Relaxed structures from a DFT study of SiH4 adsorbed on GaN(10-10), with one OH on each top Ga and one H on each top N

They can include metastable forms and reference structures, such as a clean host or a free molecule. Learned potentials proposed many of the starting structures, and made any amorphous part.

A slab (Ga48H28N48O12Si), relaxed in r2SCAN+rVV10 with the first 66 atoms held:
137
Lattice="10.8451 0 0 -4.9375 9.0948 0 0 0 31" pbc="T T F"
H 3.904 1.335 5
H 6.695 2.85 5.001
H -1.358 4.366 5.001
H 1.434 5.881 5.001
H 4.227 7.397 5
H -3.826 8.913 5
O 1.875 0.175 5.474
O 4.667 1.692 5.474
O 7.458 3.207 5.474
O -0.595 4.723 5.474
O 2.197 6.238 5.474
O 4.99 7.754 5.474
H 8.355 1.286 6.27
H 0.302 2.801 6.27
H 3.094 4.317 6.27
H 5.886 5.833 6.27
H -2.167 7.349 6.27
H 0.626 8.865 6.27
Ga 1.416 0.73 7.147
Ga 4.208 2.245 7.147
Ga 7 3.761 7.147
Ga -1.053 5.277 7.147
Ga 1.739 6.793 7.147
Ga 4.531 8.308 7.147
N 8.535 0.926 7.213
N 0.482 2.442 7.213
N 3.275 3.957 7.213
N 6.067 5.473 7.213
N -1.986 6.989 7.213
N 0.806 8.505 7.213
Ga 6.812 0.773 8.089
N 3.098 0.956 8.089
Ga -1.241 2.288 8.089
N 5.89 2.471 8.09
Ga 1.551 3.804 8.089
N -2.163 3.987 8.09
Ga 4.343 5.32 8.089
N 0.629 5.503 8.089
Ga -3.71 6.836 8.089
N 3.421 7.019 8.089
Ga -0.918 8.352 8.089
N -4.632 8.535 8.089
Ga 0.002 0.001 9.917
N 7.124 0.199 9.915
Ga 2.794 1.516 9.917
N -0.929 1.715 9.915
Ga 5.586 3.032 9.918
N 1.863 3.231 9.915
Ga -2.467 4.548 9.918
N 4.656 4.747 9.915
Ga 0.325 6.064 9.917
N -3.397 6.262 9.915
Ga 3.117 7.58 9.917
N -0.605 7.778 9.915
Ga 5.424 0.001 10.837
N 1.702 0.199 10.839
Ga 8.216 1.518 10.838
N 4.494 1.715 10.839
Ga 0.163 3.033 10.837
N 7.285 3.231 10.84
Ga 2.955 4.549 10.837
N -0.767 4.746 10.839
Ga 5.747 6.064 10.838
N 2.025 6.262 10.839
Ga -2.306 7.58 10.837
N 4.817 7.778 10.839
Ga 1.397 0.759 12.67
N 8.521 0.957 12.669
Ga 4.19 2.276 12.67
N 0.466 2.471 12.668
Ga 6.982 3.791 12.672
N 3.26 3.988 12.667
Ga -1.072 5.306 12.671
N 6.052 5.504 12.67
Ga 1.72 6.822 12.67
N -2.002 7.019 12.668
Ga 4.512 8.338 12.67
N 0.792 8.535 12.667
Ga 6.82 0.759 13.588
N 3.099 0.957 13.588
Ga -1.233 2.275 13.591
N 5.89 2.472 13.594
Ga 1.559 3.791 13.586
N -2.163 3.988 13.595
Ga 4.351 5.306 13.589
N 0.629 5.503 13.592
Ga -3.702 6.822 13.591
N 3.42 7.019 13.592
Ga -0.909 8.338 13.585
N -4.633 8.535 13.592
Ga -0.006 0.015 15.417
N 7.125 0.198 15.416
Ga 2.789 1.534 15.411
N -0.928 1.713 15.421
Ga 5.579 3.048 15.419
N 1.865 3.23 15.412
Ga -2.474 4.564 15.421
N 4.657 4.745 15.416
Ga 0.317 6.079 15.417
N -3.396 6.261 15.422
Ga 3.108 7.595 15.416
N -0.603 7.776 15.411
N 1.723 0.171 16.276
N 4.512 1.685 16.291
N 7.304 3.201 16.294
N -0.748 4.716 16.294
N 2.042 6.231 16.291
N 4.832 7.748 16.29
Ga 8.229 1.486 16.359
Ga 0.181 3.002 16.358
Ga 2.97 4.518 16.355
Ga 5.76 6.035 16.359
Ga -2.288 7.554 16.355
Ga 0.5 9.065 16.354
H 1.529 0.514 17.221
H 4.303 2.029 17.235
H 7.1 3.548 17.238
H -0.948 5.062 17.239
H 1.839 6.578 17.235
H 4.632 8.095 17.234
O 8.428 0.795 18.033
O 0.418 2.335 18.038
O 3.176 3.825 18.027
O 5.963 5.332 18.028
O -2.036 6.9 18.038
O 0.705 8.368 18.026
H 9.136 1.232 18.522
H 1.152 2.782 18.482
H 3.889 4.268 18.505
H 6.643 5.795 18.534
H -1.272 7.326 18.454
H 1.414 8.813 18.509
H 6.203 8.382 18.874
H 2.353 0.449 19.425
Si -3.779 8.862 19.981
H 0.384 0.717 20.814
H -3.361 7.704 20.805

A slab (Ga48H28N48O12Si), relaxed in r2SCAN+rVV10 with the first 66 atoms held:
137
Lattice="10.8451 0 0 -4.9375 9.0948 0 0 0 31" pbc="T T F"
H 3.904 1.335 5
H 6.695 2.85 5.001
H -1.358 4.366 5.001
H 1.434 5.881 5.001
H 4.227 7.397 5
H -3.826 8.913 5
O 1.875 0.175 5.474
O 4.667 1.692 5.474
O 7.458 3.207 5.474
O -0.595 4.723 5.474
O 2.197 6.238 5.474
O 4.99 7.754 5.474
H 8.355 1.286 6.27
H 0.302 2.801 6.27
H 3.094 4.317 6.27
H 5.886 5.833 6.27
H -2.167 7.349 6.27
H 0.626 8.865 6.27
Ga 1.416 0.73 7.147
Ga 4.208 2.245 7.147
Ga 7 3.761 7.147
Ga -1.053 5.277 7.147
Ga 1.739 6.793 7.147
Ga 4.531 8.308 7.147
N 8.535 0.926 7.213
N 0.482 2.442 7.213
N 3.275 3.957 7.213
N 6.067 5.473 7.213
N -1.986 6.989 7.213
N 0.806 8.505 7.213
Ga 6.812 0.773 8.089
N 3.098 0.956 8.089
Ga -1.241 2.288 8.089
N 5.89 2.471 8.09
Ga 1.551 3.804 8.089
N -2.163 3.987 8.09
Ga 4.343 5.32 8.089
N 0.629 5.503 8.089
Ga -3.71 6.836 8.089
N 3.421 7.019 8.089
Ga -0.918 8.352 8.089
N -4.632 8.535 8.089
Ga 0.002 0.001 9.917
N 7.124 0.199 9.915
Ga 2.794 1.516 9.917
N -0.929 1.715 9.915
Ga 5.586 3.032 9.918
N 1.863 3.231 9.915
Ga -2.467 4.548 9.918
N 4.656 4.747 9.915
Ga 0.325 6.064 9.917
N -3.397 6.262 9.915
Ga 3.117 7.58 9.917
N -0.605 7.778 9.915
Ga 5.424 0.001 10.837
N 1.702 0.199 10.839
Ga 8.216 1.518 10.838
N 4.494 1.715 10.839
Ga 0.163 3.033 10.837
N 7.285 3.231 10.84
Ga 2.955 4.549 10.837
N -0.767 4.746 10.839
Ga 5.747 6.064 10.838
N 2.025 6.262 10.839
Ga -2.306 7.58 10.837
N 4.817 7.778 10.839
Ga 1.397 0.759 12.67
N 8.521 0.957 12.669
Ga 4.19 2.276 12.669
N 0.467 2.472 12.668
Ga 6.982 3.791 12.672
N 3.26 3.988 12.667
Ga -1.072 5.306 12.671
N 6.052 5.504 12.67
Ga 1.72 6.822 12.67
N -2.002 7.019 12.668
Ga 4.512 8.338 12.67
N 0.792 8.536 12.667
Ga 6.82 0.759 13.588
N 3.1 0.957 13.588
Ga -1.233 2.275 13.591
N 5.89 2.472 13.594
Ga 1.559 3.791 13.586
N -2.163 3.988 13.596
Ga 4.351 5.306 13.588
N 0.629 5.503 13.592
Ga -3.702 6.822 13.591
N 3.421 7.019 13.592
Ga -0.909 8.338 13.585
N -4.633 8.535 13.592
Ga -0.006 0.015 15.417
N 7.125 0.198 15.416
Ga 2.789 1.534 15.411
N -0.927 1.714 15.42
Ga 5.579 3.048 15.419
N 1.865 3.23 15.412
Ga -2.474 4.564 15.421
N 4.657 4.745 15.416
Ga 0.318 6.079 15.416
N -3.396 6.262 15.423
Ga 3.108 7.595 15.417
N -0.602 7.777 15.411
N 1.723 0.171 16.276
N 4.511 1.685 16.292
N 7.304 3.201 16.295
N -0.748 4.716 16.294
N 2.043 6.232 16.291
N 4.833 7.748 16.29
Ga 8.23 1.486 16.359
Ga 0.181 3.002 16.358
Ga 2.97 4.518 16.355
Ga 5.76 6.035 16.359
Ga -2.287 7.554 16.355
Ga 0.5 9.065 16.354
H 1.529 0.515 17.221
H 4.303 2.029 17.235
H 7.099 3.548 17.238
H -0.947 5.063 17.238
H 1.839 6.578 17.235
H 4.633 8.096 17.233
O 8.434 0.794 18.032
O 0.42 2.334 18.037
O 3.178 3.827 18.028
O 5.957 5.328 18.028
O -2.032 6.902 18.038
O 0.707 8.369 18.026
H 9.143 1.233 18.519
H 1.154 2.781 18.481
H 3.896 4.269 18.5
H 6.632 5.793 18.54
H -1.269 7.329 18.454
H 1.417 8.814 18.508
H 6.214 8.383 18.882
H 2.358 0.466 19.418
Si -3.765 8.873 19.983
H 0.397 0.727 20.816
H -3.333 7.722 20.81

A slab (Ga48H28N48O12Si), relaxed in r2SCAN+rVV10 with the first 66 atoms held:
137
Lattice="10.8451 0 0 -4.9375 9.0948 0 0 0 31" pbc="T T F"
H 3.904 1.335 5
H 6.695 2.85 5.001
H -1.358 4.366 5.001
H 1.434 5.881 5.001
H 4.227 7.397 5
H -3.826 8.913 5
O 1.875 0.175 5.474
O 4.667 1.692 5.474
O 7.458 3.207 5.474
O -0.595 4.723 5.474
O 2.197 6.238 5.474
O 4.99 7.754 5.474
H 8.355 1.286 6.27
H 0.302 2.801 6.27
H 3.094 4.317 6.27
H 5.886 5.833 6.27
H -2.167 7.349 6.27
H 0.626 8.865 6.27
Ga 1.416 0.73 7.147
Ga 4.208 2.245 7.147
Ga 7 3.761 7.147
Ga -1.053 5.277 7.147
Ga 1.739 6.793 7.147
Ga 4.531 8.308 7.147
N 8.535 0.926 7.213
N 0.482 2.442 7.213
N 3.275 3.957 7.213
N 6.067 5.473 7.213
N -1.986 6.989 7.213
N 0.806 8.505 7.213
Ga 6.812 0.773 8.089
N 3.098 0.956 8.089
Ga -1.241 2.288 8.089
N 5.89 2.471 8.09
Ga 1.551 3.804 8.089
N -2.163 3.987 8.09
Ga 4.343 5.32 8.089
N 0.629 5.503 8.089
Ga -3.71 6.836 8.089
N 3.421 7.019 8.089
Ga -0.918 8.352 8.089
N -4.632 8.535 8.089
Ga 0.002 0.001 9.917
N 7.124 0.199 9.915
Ga 2.794 1.516 9.917
N -0.929 1.715 9.915
Ga 5.586 3.032 9.918
N 1.863 3.231 9.915
Ga -2.467 4.548 9.918
N 4.656 4.747 9.915
Ga 0.325 6.064 9.917
N -3.397 6.262 9.915
Ga 3.117 7.58 9.917
N -0.605 7.778 9.915
Ga 5.424 0.001 10.837
N 1.702 0.199 10.839
Ga 8.216 1.518 10.838
N 4.494 1.715 10.839
Ga 0.163 3.033 10.837
N 7.285 3.231 10.84
Ga 2.955 4.549 10.837
N -0.767 4.746 10.839
Ga 5.747 6.064 10.838
N 2.025 6.262 10.839
Ga -2.306 7.58 10.837
N 4.817 7.778 10.839
Ga 1.397 0.759 12.671
N 8.521 0.957 12.669
Ga 4.19 2.276 12.67
N 0.467 2.472 12.668
Ga 6.982 3.791 12.672
N 3.26 3.988 12.667
Ga -1.072 5.307 12.671
N 6.052 5.504 12.67
Ga 1.72 6.822 12.67
N -2.002 7.019 12.668
Ga 4.512 8.338 12.671
N 0.792 8.535 12.667
Ga 6.82 0.759 13.589
N 3.099 0.957 13.588
Ga -1.233 2.275 13.591
N 5.89 2.472 13.594
Ga 1.559 3.791 13.586
N -2.163 3.988 13.596
Ga 4.351 5.306 13.589
N 0.629 5.503 13.592
Ga -3.702 6.822 13.592
N 3.42 7.019 13.592
Ga -0.909 8.338 13.585
N -4.633 8.535 13.592
Ga -0.006 0.015 15.417
N 7.125 0.198 15.416
Ga 2.789 1.534 15.411
N -0.927 1.714 15.42
Ga 5.579 3.048 15.419
N 1.865 3.23 15.413
Ga -2.474 4.564 15.421
N 4.657 4.745 15.416
Ga 0.318 6.079 15.417
N -3.396 6.262 15.423
Ga 3.108 7.595 15.417
N -0.602 7.776 15.41
N 1.722 0.171 16.276
N 4.511 1.685 16.292
N 7.303 3.201 16.295
N -0.748 4.716 16.295
N 2.042 6.232 16.292
N 4.832 7.748 16.29
Ga 8.23 1.486 16.359
Ga 0.181 3.002 16.358
Ga 2.97 4.518 16.355
Ga 5.76 6.035 16.359
Ga -2.287 7.554 16.355
Ga 0.5 9.065 16.354
H 1.529 0.514 17.222
H 4.303 2.029 17.235
H 7.099 3.548 17.238
H -0.948 5.063 17.239
H 1.838 6.579 17.235
H 4.633 8.095 17.234
O 8.432 0.795 18.032
O 0.417 2.333 18.037
O 3.178 3.828 18.029
O 5.958 5.329 18.028
O -2.031 6.902 18.039
O 0.706 8.368 18.026
H 9.142 1.234 18.519
H 1.15 2.78 18.483
H 3.897 4.269 18.5
H 6.632 5.793 18.54
H -1.269 7.33 18.454
H 1.415 8.813 18.509
H 6.21 8.38 18.876
H 2.35 0.464 19.427
Si -3.776 8.868 19.983
H 0.38 0.719 20.814
H -3.349 7.716 20.81
